Relaxed surfaces of YO (R-3m)

Miller indices refer to the conventional cell with roughly a = 3.6 Å, c = 19.5 Å. A slab's termination, or an adsorbate's site, needn't be the most stable one. Unless it was free, the lattice is the bulk crystal's, which may come from another functional.

A (10-14) slab (12 O and 12 Y atoms), relaxed in r2SCAN:
24
Lattice="3.5955 0 0 0 7.6743 0 0 0 30.7646" pbc="T T F"
Y 0 7.307 8.684
Y 0 3.635 9.091
O 0 1.458 9.842
O 0 5.706 10.038
O 1.798 3.568 10.254
Y 1.798 1.493 11.225
Y 1.798 5.425 11.555
O 1.798 7.466 12.551
O 0 5.201 12.933
Y 0 3.33 14.095
Y 0 7.238 14.059
O 0 1.507 15.315
O 1.798 6.915 15.449
Y 1.798 1.184 16.706
Y 1.798 5.093 16.67
O 1.798 3.221 17.831
O 0 0.957 18.213
Y 0 2.998 19.209
Y 0 6.93 19.539
O 0 4.855 20.511
O 1.798 2.717 20.727
O 1.798 6.965 20.923
Y 1.798 4.788 21.674
Y 1.798 1.115 22.081

A (01-12) slab (10 O and 10 Y atoms), relaxed in r2SCAN:
20
Lattice="3.5955 0 0 0 6.7799 0 0 0 28.4988" pbc="T T F"
O 0 2.79 7.83
Y 0 4.91 8.216
Y 1.798 1.613 8.435
O 0 0.18 8.971
O 1.798 1.83 10.629
Y 0 0.488 11.279
Y 1.798 3.946 11.256
O 1.798 6.007 11.961
O 0 0.879 13.568
Y 0 2.966 14.249
Y 1.798 6.356 14.249
O 0 5.053 14.93
O 1.798 6.706 16.538
Y 1.798 1.987 17.243
Y 0 5.444 17.22
O 1.798 4.103 17.87
O 0 5.753 19.527
Y 1.798 4.32 20.063
Y 0 1.022 20.283
O 0 3.143 20.669

A (10-11) slab (10 O and 10 Y atoms), relaxed in r2SCAN with the first 8 atoms held:
20
Lattice="3.5955 0 0 -1.7978 6.5372 0 0 0 29.4824" pbc="T T F"
Y 1.798 4.01 12.609
O 0 3.152 13.799
Y 0 0.989 14.147
O 1.798 5.363 14.494
Y 0 4.505 15.684
O 1.798 3.646 16.873
Y 1.798 1.483 17.221
O 0 5.857 17.569
Y 1.798 5.993 7.732
O 1.798 4.113 8.518
O 0 0.776 9.414
Y 0 3.215 9.646
Y 1.798 0.366 10.814
O 1.798 2.56 10.88
O 0 4.761 11.276
Y 1.798 5.026 18.673
O 0 4.184 19.933
Y 0 2.008 20.408
O 1.798 6.323 20.836
Y 0 5.402 21.679
